Computed properties of Pd3Te4 (R-3m)

The starting structure is a guess, made by putting other elements into another crystal's structure, and relaxing or resizing it with learned potentials.

The geometry is from r2SCAN (VASP, 450 eV cutoff) under symmetry constraints. Values from PBEsol (Quantum ESPRESSO) and the machine-learned potential PET-OMAD-S follow a separate relaxation.

Computing times, on virtual CPUs of a shared AMD EPYC server
Method | k-points | One run
r2SCAN (VASP) | 10×10×10 | not given
PBEsol (Quantum ESPRESSO) | 10×10×10 | 2.5 min on 8 CPUs
v2-sregTM (VASP) | 10×10×10 | not given
PET-OMAD-S | n/a | under 1 s on 1 CPU
One run is the wall time to compute the 7-atom cell from scratch, at fixed geometry with those k-points, plus any analysis of its bands, orbitals and charges, which differs between methods.

The density of states is a broadened average over interpolated bands, and can be 20% or more from the value at the Fermi level itself.

The crystal is trigonal (R-3m). Its primitive cell in extended XYZ format, in Å:
7
Lattice="4.0421 0 0 -2.021 -3.5005 0 0 2.3337 -11.8342" pbc="T T T"
Pd 0 0 0
Pd 2.021 -1.167 -6.614
Pd 0 0 -5.22
Te 2.021 -1.167 -1.367
Te 0 0 -10.467
Te 2.021 1.167 -7.822
Te 0 -2.334 -4.012

Property | r2SCAN | PBEsol | PET-OMAD-S
Formation energy (eV/atom) | −0.335 | −0.298 | −0.302
Volume per atom (Å³) | 23.92 | 22.85 | 22.80
Bulk modulus (GPa) | n/a | n/a | 68
Density of states at E_F (states/eV per atom) | 0.39 | 0.41 | n/a

It has no band gap in r2SCAN, and the states at the Fermi level are mainly Te p and Pd d. In VASP, PBEsol gives a formation energy of −0.342 eV/atom (while in Quantum ESPRESSO it gives −0.298 eV/atom).

At 0 K, PET-OMAD-S finds no imaginary vibration in a supercell of 28 atoms.